Relaxed structures from a DFT study of these cases:
- a 2-atom Fe cluster on monolayer WSe2
- a single Fe adatom on monolayer WSe2
- a 3-atom Fe cluster on monolayer WSe2
- a 4-atom Fe cluster on monolayer WSe2
- a 5-atom Fe cluster on monolayer WSe2
- a 6-atom Fe cluster on monolayer WSe2

They can include metastable forms and reference structures, such as a clean host or a free molecule. Learned potentials proposed many of the starting structures, and made any amorphous part.

A slab (Fe3Se32W16, net moment 8 μB), relaxed in r2SCAN+rVV10:
51
Lattice="13.1976 0 0 6.5988 11.4295 0 0 0 21.8" pbc="T T F"
Se 1.648 0.958 1.987
Se 4.949 0.958 1.982
Se 8.245 0.955 1.972
Se 11.555 0.956 1.979
Se 3.295 3.808 2.001
Se 6.603 3.848 2.045
Se 9.906 3.814 1.981
Se 13.203 3.805 1.988
Se 4.982 6.653 2.042
Se 11.535 6.661 1.995
Se 14.853 6.664 1.984
Se 6.607 9.529 1.981
Se 9.887 9.516 1.995
Se 13.192 9.521 1.986
Se 16.498 9.52 1.973
Se 8.214 6.648 2.058
W 3.298 0.003 3.649
W 6.599 0.002 3.646
W 9.899 0.001 3.633
W 8.286 2.85 3.647
W 13.199 5.711 3.649
W 14.849 8.571 3.646
W 18.161 8.606 3.646
W 0.002 0 3.653
W 4.935 2.855 3.652
W 11.548 2.859 3.653
W 14.839 2.851 3.666
W 3.294 5.705 3.655
W 9.902 5.683 3.67
W 8.225 8.593 3.669
W 11.543 8.569 3.655
W 6.59 5.715 3.763
Se 1.647 0.945 5.321
Se 4.945 0.942 5.313
Se 8.262 0.937 5.306
Se 11.544 0.95 5.308
Se 3.304 3.813 5.339
Se 9.908 3.794 5.34
Se 13.19 3.81 5.321
Se 11.559 6.663 5.319
Se 14.836 6.669 5.313
Se 6.591 9.54 5.339
Se 9.901 9.536 5.319
Se 13.199 9.526 5.31
Se 16.491 9.543 5.305
Se 6.627 3.675 5.421
Se 8.331 6.715 5.412
Se 4.845 6.76 5.422
Fe 6.558 5.689 6.503
Fe 4.812 4.549 7.322
Fe 6.293 5.503 8.728

A slab (Fe3Se32W16, net moment 8 μB), relaxed in PBEsol:
51
Lattice="13.0828 0 0 6.5414 11.33 0 0 0 21.6103" pbc="T T F"
Se 1.63 0.948 1.939
Se 8.177 0.95 1.947
Se 11.447 0.949 1.942
Se 4.908 0.95 1.94
Se 3.266 3.779 1.941
Se 9.808 3.78 1.948
Se 13.077 3.774 1.945
Se 11.438 6.605 1.949
Se 14.727 6.606 1.949
Se 6.535 9.445 1.942
Se 9.813 9.44 1.934
Se 6.541 3.81 2.003
Se 4.945 6.587 2.02
Se 8.145 6.593 2.012
Se 13.085 9.439 1.95
Se 16.364 9.431 1.951
W 3.269 0.001 3.606
W 6.54 0.004 3.618
W 13.081 0.002 3.618
W 4.875 2.829 3.621
W 8.198 2.833 3.63
W 11.441 2.832 3.621
W 14.717 2.833 3.618
W 3.257 5.636 3.634
W 9.822 5.645 3.638
W 13.083 5.663 3.615
W 4.926 8.52 3.637
W 8.171 8.538 3.618
W 11.442 8.497 3.618
W 14.723 8.493 3.623
W 16.357 11.328 3.614
W 6.554 5.649 3.725
Se 1.634 0.945 5.285
Se 4.892 0.931 5.288
Se 8.186 0.929 5.292
Se 11.448 0.945 5.291
Se 3.257 3.763 5.315
Se 9.814 3.771 5.328
Se 13.081 3.773 5.29
Se 11.464 6.609 5.297
Se 14.703 6.605 5.296
Se 13.081 9.442 5.287
Se 6.548 9.462 5.314
Se 9.819 9.463 5.292
Se 16.349 9.454 5.296
Se 6.54 3.635 5.379
Se 4.8 6.663 5.378
Se 8.296 6.705 5.379
Fe 6.558 5.658 6.456
Fe 7.507 4.128 7.723
Fe 8.108 6.198 7.896

A slab (Fe3Se32W16, net moment 8 μB), relaxed in rev-vdW-DF2:
51
Lattice="13.2181 0 0 6.609 11.4472 0 0 0 21.8338" pbc="T T F"
Se 1.651 0.955 1.978
Se 4.957 0.959 1.979
Se 8.259 0.961 1.98
Se 11.569 0.957 1.978
Se 3.303 3.816 1.976
Se 6.612 3.84 2.023
Se 9.916 3.815 1.976
Se 13.218 3.813 1.979
Se 4.979 6.664 2.021
Se 8.239 6.664 2.024
Se 11.559 6.676 1.982
Se 14.876 6.675 1.979
Se 6.61 9.542 1.975
Se 9.908 9.535 1.981
Se 13.216 9.54 1.985
Se 16.526 9.535 1.977
W 0 -0.001 3.662
W 3.302 0.001 3.656
W 6.608 0.005 3.662
W 9.916 0 3.654
W 1.653 2.862 3.662
W 4.934 2.866 3.664
W 8.288 2.867 3.668
W 11.565 2.862 3.664
W 3.298 5.704 3.666
W 6.607 5.723 3.728
W 9.921 5.699 3.669
W 13.219 5.722 3.656
W 4.971 8.603 3.663
W 8.244 8.603 3.667
W 11.561 8.583 3.663
W 14.874 8.583 3.66
Se 4.948 0.949 5.341
Se 8.272 0.944 5.34
Se 1.651 0.955 5.341
Se 11.566 0.953 5.34
Se 13.22 3.815 5.341
Se 11.577 6.673 5.342
Se 14.861 6.675 5.341
Se 13.219 9.539 5.338
Se 16.521 9.55 5.339
Se 9.914 9.55 5.342
Se 6.611 3.721 5.407
Se 3.299 3.812 5.361
Se 9.924 3.81 5.365
Se 4.874 6.729 5.412
Se 8.341 6.721 5.408
Se 6.606 9.548 5.361
Fe 6.609 5.721 6.553
Fe 5.976 4.718 8.392
Fe 7.178 6.534 8.508

A slab (Fe3Se32W16, net moment 8 μB), relaxed in PBEsol:
51
Lattice="13.0828 0 0 6.5414 11.33 0 0 0 21.6103" pbc="T T F"
Se 6.54 3.764 1.94
Se 9.813 3.766 1.939
Se 13.083 3.765 1.944
Se 8.174 6.612 1.93
Se 11.45 6.61 1.93
Se 6.535 9.44 1.949
Se 13.085 9.445 1.939
Se 9.811 9.451 1.947
Se 8.185 0.937 1.951
Se 11.439 0.938 1.953
Se 1.637 0.962 1.96
Se 4.903 0.961 1.957
Se 3.27 3.821 2.019
Se 4.88 6.59 1.993
Se 14.748 6.585 1.998
Se 16.36 9.443 1.961
W 3.271 0.008 3.626
W 6.543 0.001 3.619
W 9.81 0.001 3.639
W 13.08 0.002 3.621
W 4.931 2.844 3.64
W 8.177 2.83 3.619
W 11.447 2.83 3.623
W 14.693 2.846 3.644
W 6.564 5.637 3.61
W 13.056 5.637 3.615
W 9.811 5.663 3.599
W 8.176 8.496 3.614
W 11.451 8.496 3.612
W 14.717 8.512 3.615
W 17.985 8.5 3.631
W 16.363 5.684 3.722
Se 1.628 0.938 5.301
Se 4.914 0.939 5.299
Se 8.172 0.95 5.299
Se 11.45 0.947 5.301
Se 6.561 3.777 5.313
Se 9.81 3.78 5.285
Se 13.063 3.776 5.318
Se 8.195 6.604 5.28
Se 11.425 6.606 5.282
Se 9.814 9.438 5.286
Se 13.074 9.449 5.29
Se 16.347 9.418 5.328
Se 6.553 9.45 5.293
Se 3.272 3.693 5.394
Se 5.046 6.65 5.378
Se 14.587 6.66 5.369
Fe 16.363 5.738 6.475
Fe 15.952 7.731 7.297
Fe 16.473 6.084 8.643

A slab (Fe3Se32W16, net moment 8 μB), relaxed in rev-vdW-DF2:
51
Lattice="13.2181 0 0 6.609 11.4472 0 0 0 21.8338" pbc="T T F"
Se 8.269 0.948 1.98
Se 11.559 0.948 1.983
Se 1.654 0.97 1.989
Se 4.952 0.97 1.986
Se 6.61 3.801 1.97
Se 9.914 3.804 1.97
Se 13.217 3.803 1.972
Se 3.304 3.858 2.049
Se 4.934 6.659 2.022
Se 8.261 6.68 1.96
Se 11.568 6.68 1.96
Se 14.896 6.657 2.026
Se 6.604 9.538 1.979
Se 9.913 9.549 1.978
Se 13.219 9.542 1.969
Se 16.527 9.54 1.989
W 6.634 5.695 3.646
W 9.913 5.721 3.638
W 3.305 0.008 3.666
W 6.609 0.002 3.656
W 9.911 0.001 3.674
W 13.216 0.002 3.661
W 4.984 2.873 3.678
W 8.262 2.858 3.659
W 11.565 2.858 3.662
W 14.843 2.874 3.681
W 13.191 5.695 3.65
W 8.261 8.583 3.653
W 11.569 8.585 3.652
W 14.869 8.6 3.655
W 18.171 8.589 3.667
W 16.53 5.746 3.756
Se 1.644 0.949 5.348
Se 4.966 0.949 5.346
Se 8.257 0.956 5.345
Se 11.566 0.956 5.347
Se 9.913 3.819 5.332
Se 8.28 6.672 5.328
Se 11.545 6.673 5.328
Se 6.62 9.547 5.34
Se 9.914 9.536 5.333
Se 13.21 9.549 5.337
Se 3.306 3.739 5.435
Se 6.629 3.816 5.359
Se 13.198 3.816 5.363
Se 5.092 6.715 5.417
Se 14.743 6.726 5.413
Se 16.517 9.518 5.371
Fe 16.53 5.804 6.558
Fe 16.134 7.793 7.438
Fe 16.705 6.112 8.75

A slab (Fe4Se32W16, net moment 12 μB), relaxed in r2SCAN+rVV10:
52
Lattice="13.1976 0 0 6.5988 11.4295 0 0 0 21.8" pbc="T T F"
Se 11.549 0.943 1.975
Se 1.653 0.955 1.985
Se 4.949 0.961 1.992
Se 8.248 0.953 1.989
Se 3.305 3.808 1.993
Se 6.59 3.814 1.959
Se 13.209 3.821 1.983
Se 4.953 6.665 1.998
Se 8.267 6.655 2.045
Se 11.525 6.655 2.043
Se 14.837 6.664 2.002
Se 6.596 9.525 1.979
Se 9.904 9.528 1.988
Se 13.19 9.521 1.998
Se 16.492 9.521 1.996
Se 9.9 3.831 2.052
W 11.598 2.83 3.646
W 8.19 2.867 3.648
W 6.599 11.427 3.646
W 3.297 0.003 3.654
W 6.594 0.002 3.655
W 9.906 0 3.654
W 1.648 2.857 3.654
W 4.967 2.871 3.655
W 3.296 5.71 3.656
W 6.587 5.666 3.659
W 9.901 5.721 3.738
W 13.199 5.697 3.675
W 4.955 8.582 3.656
W 8.245 8.612 3.65
W 11.537 8.587 3.67
W 14.841 8.571 3.664
Se 11.561 0.936 5.319
Se 1.65 0.953 5.314
Se 4.946 0.959 5.317
Se 8.243 0.952 5.314
Se 9.921 3.681 5.346
Se 3.301 3.806 5.318
Se 13.208 3.795 5.338
Se 4.941 6.664 5.32
Se 14.859 6.663 5.327
Se 6.594 9.543 5.322
Se 9.89 9.541 5.332
Se 13.199 9.539 5.326
Se 16.497 9.526 5.319
Se 6.613 3.818 5.376
Se 8.16 6.728 5.373
Se 11.613 6.71 5.388
Fe 9.85 5.683 6.673
Fe 7.732 5.173 7.507
Fe 9.545 3.711 7.737
Fe 9.53 5.681 8.934

A slab (Fe4Se32W16, net moment 12 μB), relaxed in r2SCAN+rVV10:
52
Lattice="13.1976 0 0 6.5988 11.4295 0 0 0 21.8" pbc="T T F"
Se 1.65 0.96 1.987
Se 4.949 0.96 1.987
Se 8.25 0.957 1.983
Se 11.547 0.958 1.983
Se 3.299 3.837 2.046
Se 6.602 3.813 1.993
Se 9.899 3.81 1.99
Se 13.195 3.812 1.993
Se 4.934 6.644 2.04
Se 14.862 6.645 2.043
Se 8.245 6.663 1.995
Se 11.551 6.663 1.995
Se 6.6 9.52 1.978
Se 9.898 9.523 1.991
Se 13.197 9.52 1.977
Se 16.497 9.533 1.963
W 9.898 0.002 3.648
W 13.195 -0.001 3.645
W 14.862 8.594 3.634
W 18.131 8.59 3.633
W 13.2 11.428 3.645
W 3.3 0.004 3.652
W 4.98 2.855 3.663
W 8.251 2.86 3.658
W 11.546 2.86 3.659
W 14.817 2.855 3.664
W 6.618 5.698 3.675
W 9.898 5.713 3.658
W 13.176 5.697 3.675
W 16.498 5.726 3.732
W 8.247 8.569 3.654
W 11.551 8.569 3.654
Se 1.639 0.936 5.318
Se 4.96 0.937 5.318
Se 8.249 0.949 5.317
Se 11.547 0.948 5.317
Se 6.614 3.801 5.345
Se 9.898 3.807 5.325
Se 13.183 3.8 5.345
Se 8.266 6.671 5.329
Se 11.529 6.671 5.329
Se 6.588 9.532 5.309
Se 9.899 9.528 5.316
Se 13.209 9.532 5.311
Se 16.497 9.533 5.314
Se 3.3 3.71 5.363
Se 5.051 6.724 5.428
Se 14.743 6.723 5.424
Fe 3.301 5.708 6.61
Fe 15.318 7.258 7.831
Fe 16.465 9.239 7.795
Fe 4.44 7.263 7.861

A slab (Fe4Se32W16, net moment 12 μB), relaxed in r2SCAN+rVV10:
52
Lattice="13.1976 0 0 6.5988 11.4295 0 0 0 21.8" pbc="T T F"
Se 11.548 0.947 1.976
Se 1.652 0.955 1.982
Se 4.948 0.959 1.987
Se 8.249 0.957 1.987
Se 3.302 3.808 1.987
Se 6.591 3.813 1.962
Se 13.204 3.818 1.982
Se 4.957 6.664 1.992
Se 11.521 6.654 2.043
Se 14.838 6.664 1.995
Se 6.598 9.524 1.979
Se 9.902 9.526 1.985
Se 13.19 9.521 1.993
Se 16.495 9.522 1.996
Se 9.898 3.835 2.057
Se 8.272 6.654 2.051
W 6.599 11.428 3.644
W 3.298 0.001 3.652
W 6.596 0.003 3.65
W 9.903 0.005 3.654
W 11.594 2.834 3.652
W 4.962 2.868 3.651
W 8.194 2.863 3.653
W 14.844 2.858 3.651
W 3.3 5.711 3.65
W 6.587 5.671 3.66
W 9.905 5.721 3.75
W 13.203 5.697 3.671
W 4.958 8.574 3.656
W 8.248 8.611 3.654
W 11.537 8.59 3.666
W 14.84 8.57 3.659
Se 8.24 0.95 5.318
Se 11.562 0.936 5.321
Se 1.65 0.954 5.313
Se 4.947 0.958 5.315
Se 3.3 3.806 5.316
Se 13.21 3.798 5.339
Se 4.94 6.661 5.322
Se 14.862 6.664 5.323
Se 6.593 9.544 5.323
Se 9.893 9.542 5.335
Se 13.201 9.54 5.324
Se 16.497 9.525 5.316
Se 9.917 3.673 5.368
Se 6.601 3.814 5.368
Se 8.15 6.731 5.39
Se 11.626 6.718 5.389
Fe 9.875 5.691 6.618
Fe 7.783 5.322 7.598
Fe 9.519 3.769 7.761
Fe 9.713 5.799 8.876

A slab (Fe4Se32W16, net moment 12 μB), relaxed in PBEsol:
52
Lattice="13.0828 0 0 6.5414 11.33 0 0 0 21.6103" pbc="T T F"
Se 8.18 0.946 1.948
Se 11.444 0.946 1.948
Se 9.812 3.775 1.949
Se 6.545 9.439 1.939
Se 13.08 9.439 1.939
Se 16.353 9.45 1.925
Se 1.636 0.953 1.951
Se 4.906 0.952 1.951
Se 3.271 3.807 2.004
Se 6.544 3.774 1.951
Se 13.08 3.774 1.951
Se 4.89 6.585 1.995
Se 8.175 6.607 1.951
Se 11.449 6.607 1.951
Se 14.734 6.586 1.996
Se 9.812 9.442 1.955
W 3.271 0.005 3.624
W 4.932 2.833 3.634
W 8.179 2.834 3.627
W 11.445 2.834 3.627
W 14.692 2.833 3.634
W 6.563 5.645 3.637
W 13.06 5.645 3.636
W 9.812 5.662 3.622
W 8.174 8.495 3.624
W 11.451 8.495 3.624
W 14.73 8.516 3.605
W 17.977 8.515 3.604
W 13.085 11.328 3.617
W 16.353 11.327 3.622
W 19.622 11.328 3.617
W 16.354 5.679 3.695
Se 1.625 0.931 5.298
Se 4.916 0.931 5.298
Se 8.178 0.941 5.296
Se 11.446 0.941 5.296
Se 6.554 3.769 5.32
Se 9.812 3.775 5.301
Se 13.07 3.77 5.32
Se 8.195 6.611 5.303
Se 11.429 6.611 5.303
Se 6.531 9.447 5.292
Se 9.812 9.444 5.294
Se 13.093 9.448 5.293
Se 16.354 9.439 5.298
Se 3.271 3.683 5.353
Se 5.016 6.671 5.38
Se 14.608 6.67 5.379
Fe 16.354 5.693 6.517
Fe 4.451 7.2 7.736
Fe 15.165 7.197 7.732
Fe 16.344 9.081 7.711

A slab (Fe4Se32W16, net moment 12 μB), relaxed in rev-vdW-DF2:
52
Lattice="13.2181 0 0 6.609 11.4472 0 0 0 21.8338" pbc="T T F"
Se 1.653 0.962 1.979
Se 4.957 0.962 1.979
Se 8.264 0.955 1.976
Se 11.563 0.955 1.976
Se 3.304 3.845 2.035
Se 6.611 3.813 1.979
Se 9.914 3.814 1.977
Se 13.216 3.813 1.979
Se 4.942 6.657 2.029
Se 8.259 6.675 1.979
Se 11.568 6.675 1.98
Se 14.885 6.657 2.03
Se 6.61 9.536 1.969
Se 9.914 9.54 1.983
Se 13.217 9.535 1.969
Se 16.523 9.546 1.957
W 14.882 8.606 3.647
W 18.163 8.605 3.646
W 3.305 0.005 3.661
W 13.216 -0.001 3.654
W 4.984 2.862 3.671
W 8.264 2.863 3.662
W 11.563 2.864 3.663
W 14.843 2.862 3.671
W 6.633 5.703 3.674
W 9.913 5.721 3.659
W 13.194 5.703 3.674
W 16.523 5.737 3.736
W 8.259 8.582 3.66
W 11.568 8.582 3.66
W 13.22 11.446 3.654
W 16.522 11.445 3.659
Se 1.642 0.941 5.343
Se 4.967 0.941 5.343
Se 8.262 0.952 5.341
Se 11.565 0.952 5.341
Se 9.913 3.814 5.345
Se 8.28 6.679 5.349
Se 11.546 6.679 5.348
Se 6.603 9.547 5.337
Se 9.914 9.541 5.339
Se 13.224 9.548 5.338
Se 16.523 9.541 5.345
Se 3.305 3.723 5.397
Se 6.624 3.807 5.364
Se 13.203 3.807 5.365
Se 5.065 6.736 5.428
Se 14.762 6.735 5.429
Fe 16.524 5.752 6.604
Fe 15.328 7.255 7.85
Fe 16.52 9.158 7.827
Fe 4.495 7.252 7.857

A slab (Fe4Se32W16, net moment 10 μB), relaxed in PBEsol:
52
Lattice="13.0828 0 0 6.5414 11.33 0 0 0 21.6103" pbc="T T F"
Se 1.642 0.948 1.946
Se 8.176 0.943 1.941
Se 11.445 0.942 1.933
Se 6.532 3.773 1.946
Se 13.093 3.787 1.941
Se 4.906 6.608 1.944
Se 6.542 9.437 1.938
Se 9.82 9.445 1.945
Se 4.905 0.952 1.955
Se 3.275 3.774 1.951
Se 9.812 3.808 2
Se 8.206 6.596 1.992
Se 11.427 6.598 1.992
Se 14.704 6.606 1.962
Se 13.07 9.434 1.963
Se 16.349 9.438 1.955
W -0.001 -0.001 3.607
W 6.541 0.005 3.623
W 9.812 0.005 3.619
W 4.904 2.838 3.635
W 8.144 2.824 3.618
W 11.491 2.821 3.613
W 14.718 2.837 3.624
W 6.529 5.644 3.614
W 13.078 5.644 3.642
W 3.271 5.662 3.621
W 4.912 8.496 3.621
W 8.19 8.529 3.619
W 11.422 8.505 3.641
W 14.713 8.495 3.631
W 9.814 11.328 3.626
W 9.825 5.681 3.694
Se 1.633 0.943 5.288
Se 4.902 0.943 5.299
Se 8.174 0.939 5.297
Se 11.46 0.932 5.288
Se 9.834 3.643 5.335
Se 3.265 3.778 5.301
Se 6.557 3.783 5.333
Se 13.09 3.765 5.318
Se 4.9 6.606 5.292
Se 14.728 6.605 5.3
Se 16.357 9.444 5.291
Se 6.539 9.458 5.289
Se 9.804 9.454 5.321
Se 13.08 9.453 5.299
Se 8.077 6.682 5.374
Se 11.521 6.653 5.397
Fe 9.774 5.648 6.434
Fe 7.628 5.122 7.342
Fe 9.322 3.769 7.718
Fe 9.394 5.864 8.603

A slab (Fe4Se32W16, net moment 10 μB), relaxed in rev-vdW-DF2:
52
Lattice="13.2181 0 0 6.609 11.4472 0 0 0 21.8338" pbc="T T F"
Se 1.659 0.957 1.978
Se 4.955 0.959 1.984
Se 8.26 0.953 1.972
Se 11.564 0.952 1.965
Se 3.308 3.813 1.979
Se 6.6 3.812 1.972
Se 9.913 3.845 2.032
Se 13.227 3.825 1.971
Se 4.957 6.677 1.972
Se 8.289 6.665 2.024
Se 11.548 6.666 2.019
Se 14.858 6.674 1.989
Se 6.611 9.535 1.969
Se 9.918 9.544 1.974
Se 13.208 9.534 1.99
Se 16.519 9.538 1.984
W -0.001 -0.001 3.648
W 6.609 0.005 3.661
W 9.914 0.006 3.659
W 4.956 2.866 3.67
W 8.225 2.855 3.656
W 11.61 2.85 3.653
W 14.87 2.866 3.663
W 3.306 5.72 3.658
W 6.595 5.699 3.652
W 9.931 5.742 3.732
W 13.215 5.701 3.679
W 4.963 8.584 3.658
W 8.275 8.616 3.658
W 11.541 8.595 3.674
W 14.866 8.583 3.667
W 9.915 11.445 3.666
Se 8.256 0.949 5.343
Se 11.579 0.943 5.336
Se 1.65 0.954 5.336
Se 4.955 0.955 5.346
Se 3.301 3.816 5.346
Se 4.95 6.674 5.337
Se 14.881 6.673 5.344
Se 13.215 9.55 5.343
Se 16.525 9.541 5.337
Se 6.606 9.554 5.337
Se 9.932 3.686 5.383
Se 6.619 3.824 5.375
Se 13.226 3.803 5.365
Se 8.158 6.742 5.421
Se 11.644 6.726 5.437
Se 9.907 9.55 5.367
Fe 9.885 5.714 6.495
Fe 7.781 5.235 7.543
Fe 9.488 3.848 7.833
Fe 9.63 5.97 8.703

A slab (Fe5Se32W16, net moment 16 μB), relaxed in r2SCAN+rVV10:
53
Lattice="13.1976 0 0 6.5988 11.4295 0 0 0 21.8" pbc="T T F"
Se 1.639 0.956 1.994
Se 4.952 0.954 2.004
Se 8.252 0.96 2.008
Se 11.543 0.953 2.007
Se 3.299 3.804 2.001
Se 6.616 3.801 1.959
Se 9.893 3.806 2.007
Se 13.196 3.808 2.006
Se 4.955 6.673 2.002
Se 8.248 6.666 2.003
Se 11.55 6.664 2.005
Se 14.844 6.671 1.993
Se 6.59 9.533 1.994
Se 9.898 9.525 1.988
Se 13.202 9.525 2.005
Se 16.498 9.526 2.006
W 4.991 2.881 3.645
W 6.599 5.665 3.645
W 16.485 5.722 3.649
W 13.195 0.002 3.668
W 14.837 2.845 3.668
W 8.227 2.869 3.677
W 11.546 2.854 3.67
W 9.906 5.706 3.667
W 13.204 5.716 3.668
W 8.241 8.595 3.651
W 11.543 8.574 3.665
W 14.85 8.566 3.67
W 18.15 8.589 3.669
W 9.875 11.423 3.652
W 13.21 11.425 3.667
W 16.496 11.427 3.673
Se 1.648 0.948 5.336
Se 4.947 0.959 5.304
Se 8.247 0.956 5.344
Se 11.547 0.952 5.335
Se 3.309 3.816 5.318
Se 9.896 3.809 5.341
Se 13.196 3.808 5.333
Se 4.949 6.658 5.319
Se 8.242 6.669 5.305
Se 11.552 6.668 5.329
Se 14.856 6.662 5.335
Se 6.602 9.53 5.336
Se 9.892 9.528 5.328
Se 13.198 9.52 5.33
Se 16.497 9.523 5.339
Se 6.606 3.806 5.385
Fe 5.112 1.992 7.586
Fe 7.415 6.03 7.589
Fe 3.959 3.977 7.749
Fe 5.121 6.017 7.746
Fe 6.309 3.986 7.979

A slab (Fe5Se32W16, net moment 14 μB), relaxed in r2SCAN+rVV10:
53
Lattice="13.1976 0 0 6.5988 11.4295 0 0 0 21.8" pbc="T T F"
Se 1.656 0.93 1.973
Se 11.556 0.945 1.984
Se 4.946 0.974 2.04
Se 8.25 0.952 1.986
Se 6.581 3.804 2.039
Se 9.896 3.811 1.985
Se 13.19 3.813 1.967
Se 4.973 6.673 1.976
Se 8.237 6.662 2.011
Se 11.541 6.672 1.998
Se 14.841 6.674 1.967
Se 6.598 9.524 1.998
Se 9.899 9.536 2.011
Se 13.198 9.528 1.986
Se 16.508 9.521 1.987
Se 3.326 3.796 2.054
W 14.798 2.813 3.635
W 11.55 2.855 3.643
W 13.203 5.711 3.645
W 16.507 5.779 3.636
W 14.849 8.57 3.645
W 16.5 11.427 3.648
W 0.009 0.004 3.655
W 3.277 0.019 3.68
W 4.975 2.843 3.74
W 8.266 2.843 3.654
W 6.57 5.723 3.682
W 9.896 5.706 3.661
W 4.949 8.561 3.656
W 8.242 8.575 3.665
W 11.557 8.576 3.662
W 13.216 11.419 3.655
Se 8.262 0.943 5.325
Se 11.548 0.952 5.313
Se 9.916 3.8 5.319
Se 13.188 3.808 5.314
Se 3.161 3.89 5.332
Se 8.252 6.674 5.329
Se 11.555 6.663 5.315
Se 14.843 6.676 5.317
Se 6.593 9.529 5.323
Se 9.896 9.519 5.328
Se 13.215 9.513 5.323
Se 16.496 9.527 5.314
Se 4.97 0.871 5.396
Se 1.651 0.976 5.366
Se 6.683 3.832 5.398
Se 4.929 6.654 5.367
Fe 4.868 2.908 6.615
Fe 3.087 1.752 7.619
Fe 4.971 5.027 7.617
Fe 2.866 4.056 7.692
Fe 4.605 3.061 8.886

A slab (Fe5Se32W16, net moment 16 μB), relaxed in r2SCAN+rVV10:
53
Lattice="13.1976 0 0 6.5988 11.4295 0 0 0 21.8" pbc="T T F"
Se 1.654 0.95 2.011
Se 4.949 0.969 1.966
Se 8.244 0.95 2.011
Se 11.549 0.951 1.983
Se 3.314 3.808 2.011
Se 6.585 3.807 2.011
Se 9.896 3.813 1.995
Se 13.2 3.813 1.995
Se 4.949 6.665 2.002
Se 8.244 6.666 2.002
Se 11.548 6.659 1.974
Se 14.851 6.666 2.002
Se 6.596 9.515 1.994
Se 9.888 9.532 2.005
Se 13.207 9.532 2.005
Se 16.5 9.514 1.993
W 11.548 8.549 3.635
W 3.348 0.026 3.656
W 6.55 0.026 3.655
W 4.949 2.826 3.69
W 8.246 2.876 3.663
W 11.548 2.853 3.659
W 14.85 2.876 3.662
W 3.306 5.719 3.671
W 6.592 5.719 3.67
W 9.906 5.721 3.66
W 13.189 5.72 3.66
W 4.949 8.567 3.667
W 8.232 8.566 3.671
W 14.864 8.567 3.67
W 16.519 11.413 3.653
W 19.774 11.413 3.654
Se 1.639 0.959 5.301
Se 8.26 0.957 5.301
Se 11.547 0.954 5.331
Se 3.297 3.812 5.344
Se 6.601 3.813 5.344
Se 9.905 3.817 5.326
Se 13.191 3.817 5.325
Se 4.949 6.669 5.341
Se 8.251 6.662 5.334
Se 11.548 6.676 5.33
Se 14.844 6.662 5.334
Se 6.592 9.523 5.338
Se 9.911 9.508 5.325
Se 13.186 9.509 5.325
Se 16.503 9.524 5.338
Se 4.949 0.955 5.416
Fe 2.692 0.278 7.443
Fe 7.228 0.255 7.448
Fe 10.379 9.711 7.755
Fe 12.717 9.703 7.751
Fe 4.96 0.33 8.093

A slab (Fe5Se32W16, net moment 16 μB), relaxed in r2SCAN+rVV10:
53
Lattice="13.1976 0 0 6.5988 11.4295 0 0 0 21.8" pbc="T T F"
Se 1.657 0.948 1.998
Se 4.957 0.947 2.005
Se 8.235 0.96 1.985
Se 11.553 0.955 1.977
Se 3.302 3.804 1.986
Se 6.596 3.82 2.001
Se 9.893 3.815 1.988
Se 13.198 3.803 1.977
Se 4.959 6.661 1.974
Se 8.24 6.664 2.001
Se 11.534 6.675 1.984
Se 14.843 6.679 2.027
Se 6.606 9.524 1.986
Se 9.907 9.52 2.004
Se 13.208 9.518 2.03
Se 16.484 9.522 2.028
W 9.894 0.043 3.647
W 11.547 2.858 3.645
W 3.332 5.709 3.648
W 13.158 5.697 3.646
W 4.97 8.547 3.648
W 6.614 0.01 3.675
W 13.193 0 3.656
W 4.95 2.859 3.661
W 8.248 2.859 3.659
W 14.845 2.861 3.656
W 6.586 5.723 3.672
W 9.898 5.716 3.661
W 8.248 8.571 3.662
W 11.547 8.555 3.676
W 14.839 8.576 3.707
W 9.904 11.426 3.669
Se 1.647 0.953 5.323
Se 4.949 0.961 5.333
Se 8.257 0.966 5.341
Se 11.552 0.967 5.322
Se 3.302 3.807 5.326
Se 6.599 3.808 5.33
Se 9.9 3.808 5.322
Se 13.187 3.799 5.323
Se 14.835 6.567 5.332
Se 8.249 6.667 5.332
Se 11.542 6.654 5.342
Se 6.602 9.524 5.326
Se 9.891 9.52 5.334
Se 16.577 9.585 5.331
Se 4.927 6.68 5.368
Se 13.16 9.546 5.381
Fe 14.922 8.528 6.848
Fe 14.986 6.36 7.746
Fe 16.835 9.547 7.745
Fe 17.107 7.259 7.862
Fe 15.36 8.274 9.1

A slab (Fe5Se32W16, net moment 16 μB), relaxed in PBEsol:
53
Lattice="13.0828 0 0 6.5414 11.33 0 0 0 21.6103" pbc="T T F"
Se 11.447 0.943 1.945
Se 11.447 6.608 1.941
Se 6.539 9.433 1.947
Se 16.356 9.434 1.947
Se 1.645 0.941 1.974
Se 4.905 0.947 1.958
Se 8.168 0.941 1.973
Se 3.277 3.774 1.963
Se 6.535 3.774 1.963
Se 9.809 3.779 1.957
Se 13.086 3.779 1.957
Se 4.906 6.606 1.954
Se 8.175 6.608 1.955
Se 14.72 6.608 1.955
Se 9.808 9.453 1.964
Se 13.087 9.452 1.963
W 3.295 0.008 3.644
W 6.517 0.007 3.642
W 4.906 2.825 3.646
W 8.174 2.848 3.634
W 11.447 2.829 3.627
W 14.72 2.848 3.634
W 3.274 5.668 3.631
W 6.538 5.668 3.631
W 9.816 5.671 3.627
W 13.078 5.671 3.627
W 4.906 8.493 3.627
W 8.165 8.495 3.629
W 11.448 8.486 3.613
W 14.731 8.495 3.629
W 16.369 11.313 3.62
W 19.609 11.313 3.62
Se 1.607 0.948 5.293
Se 8.203 0.947 5.293
Se 11.447 0.941 5.302
Se 3.27 3.786 5.316
Se 6.542 3.786 5.316
Se 9.819 3.785 5.303
Se 13.075 3.786 5.303
Se 4.906 6.611 5.306
Se 8.177 6.608 5.305
Se 11.448 6.618 5.306
Se 14.718 6.608 5.304
Se 6.536 9.436 5.309
Se 9.815 9.418 5.321
Se 13.08 9.419 5.32
Se 16.358 9.436 5.309
Se 4.907 0.962 5.373
Fe 2.685 0.214 7.378
Fe 7.145 0.218 7.389
Fe 10.314 9.667 7.685
Fe 12.596 9.669 7.685
Fe 4.914 0.43 7.907
